Relaxed crystal structures

Zr3B4S (P-6m2), relaxed in PBE:
{"group": "P-6m2", "cell": {"a": 3.234, "c": 10.621}, "sites": [["Zr", "1a", 0, 0, 0], ["Zr", "2g", 0, 0, 0.3256], ["B", "2h", "1/3", "2/3", 0.1648], ["B", "2i", "2/3", "1/3", 0.1654], ["S", "1d", "1/3", "2/3", 0.5]]}

Zr3GeB4 (P-6m2), relaxed in PBE:
{"group": "P-6m2", "cell": {"a": 3.188, "c": 11.473}, "sites": [["Zr", "1a", 0, 0, 0], ["Zr", "2g", 0, 0, 0.3037], ["B", "2h", "1/3", "2/3", 0.1545], ["B", "2i", "2/3", "1/3", 0.1553], ["Ge", "1d", "1/3", "2/3", 0.5]]}

Zr3B4S (R-3m), relaxed in PBE:
{"group": "R-3m", "cell": {"a": 3.235, "c": 31.998}, "sites": [["Zr", "3b", 0, 0, 0.5], ["Zr", "6c", 0, 0, 0.3923], ["B", "6c", 0, 0, 0.112], ["B", "6c", 0, 0, 0.2214], ["S", "3a", 0, 0, 0]]}

Zr7B10S2 (P-6m2), relaxed in PBE:
{"group": "P-6m2", "cell": {"a": 3.224, "c": 24.791}, "sites": [["Zr", "1a", 0, 0, 0], ["Zr", "2g", 0, 0, 0.1398], ["Zr", "2g", 0, 0, 0.2896], ["Zr", "2g", 0, 0, 0.4292], ["B", "2h", "1/3", "2/3", 0.0707], ["B", "2i", "2/3", "1/3", 0.071], ["S", "2h", "1/3", "2/3", 0.2146], ["B", "2h", "1/3", "2/3", 0.3585], ["B", "2i", "2/3", "1/3", 0.3583], ["B", "1d", "1/3", "2/3", 0.5], ["B", "1f", "2/3", "1/3", 0.5]]}
